Relaxed surfaces of Ba2MgMoO6 (Fm-3m)

Miller indices refer to the conventional cell with roughly a = 8.1 Å. A slab's termination, or an adsorbate's site, needn't be the most stable one. Unless it was free, the lattice is the bulk crystal's, which may come from another functional.

A (110) slab with H added as an adsorbate (6 Ba, 1 H, 3 Mg, 3 Mo and 18 O atoms, net moment 1 μB), relaxed in r2SCAN+U with the first 8 atoms held:
31
Lattice="5.7272 0 0 0 8.0995 0 0 0 24.2542" pbc="T T F"
O 1.398 0.002 6.719
O 4.327 0.001 6.718
Mo 5.726 0.001 7.797
O 5.725 2.022 7.977
O 5.726 6.08 7.976
Ba 2.862 1.849 8.059
Ba 2.862 6.252 8.059
Mg 5.726 4.051 8.347
O 4.333 0.003 9.39
O 1.582 4.05 9.421
O 1.373 8.099 9.389
O 4.22 4.053 9.522
Mg 2.854 0.002 10.878
Ba 5.708 1.866 10.869
O 2.862 2.133 10.865
Mo 2.842 4.053 10.869
O 2.859 5.971 10.864
Ba 5.711 6.237 10.867
O 1.466 4.05 12.17
O 4.102 4.054 12.304
O 1.411 0.001 12.396
O 4.286 0.003 12.459
Mg 5.697 4.051 13.397
Ba 2.858 1.894 13.707
O 5.711 2.088 13.747
O 5.711 6.014 13.75
Ba 2.858 6.211 13.712
Mo 0.057 0.001 13.858
O 4.104 0.002 15.145
O 1.186 0.005 15.19
H 4.36 0.006 16.07

A (110) slab with H added as an adsorbate (6 Ba, 1 H, 3 Mg, 3 Mo and 18 O atoms, net moment 1 μB), relaxed in r2SCAN+U with the first 8 atoms held:
31
Lattice="5.7272 0 0 0 8.0995 0 0 0 24.2542" pbc="T T F"
O 1.398 0.002 6.719
O 4.327 0.001 6.718
Mo 5.726 0.001 7.797
O 5.725 2.022 7.977
O 5.726 6.08 7.976
Ba 2.862 1.849 8.059
Ba 2.862 6.252 8.059
Mg 5.726 4.051 8.347
O 1.382 0.001 9.403
O 1.535 4.065 9.447
O 4.192 4.063 9.45
O 4.342 8.097 9.402
Ba 5.724 1.899 10.818
Ba 0 6.175 10.779
Mg 2.862 0.003 10.872
O 2.866 2.12 10.935
Mo 2.862 4.033 10.897
O 2.859 5.986 10.976
O 1.528 4.032 12.403
O 4.192 4.036 12.406
O 1.313 0.03 12.476
O 4.414 0.027 12.474
Mg 5.725 4.09 13.476
Ba 2.86 6.129 13.648
Ba 2.862 1.89 13.711
O 0.001 6.001 13.964
Mo 5.724 7.835 13.981
O 5.718 2.392 14.372
O 1.355 0.079 15.065
O 4.361 0.071 15.061
H 0 2.086 15.282

A (110) slab (6 Ba, 3 Mg, 3 Mo and 18 O atoms), relaxed in r2SCAN+U with the first 8 atoms held:
30
Lattice="5.7272 0 0 0 8.0995 0 0 0 24.2542" pbc="T T F"
O 1.398 0.002 6.719
O 4.327 0.001 6.718
Mo 5.726 0.001 7.797
O 5.725 2.022 7.977
O 5.726 6.08 7.976
Ba 2.862 1.849 8.059
Ba 2.862 6.252 8.059
Mg 5.726 4.051 8.347
O 1.386 0.001 9.376
O 4.338 0.001 9.375
O 1.543 4.05 9.489
O 4.184 4.051 9.491
Mg 2.862 0.001 10.877
Ba 5.726 1.84 10.877
O 2.863 2.138 10.877
Mo 2.862 4.051 10.878
O 2.861 5.964 10.877
Ba 5.726 6.261 10.877
O 1.541 4.05 12.264
O 4.182 4.051 12.266
O 1.387 0 12.378
O 4.338 0.001 12.378
Mg 5.726 4.051 13.408
Ba 2.862 1.849 13.696
Ba 2.862 6.252 13.696
O 5.726 2.022 13.777
O 5.726 6.079 13.777
Mo 5.726 0.001 13.956
O 1.398 0.001 15.035
O 4.327 0 15.035
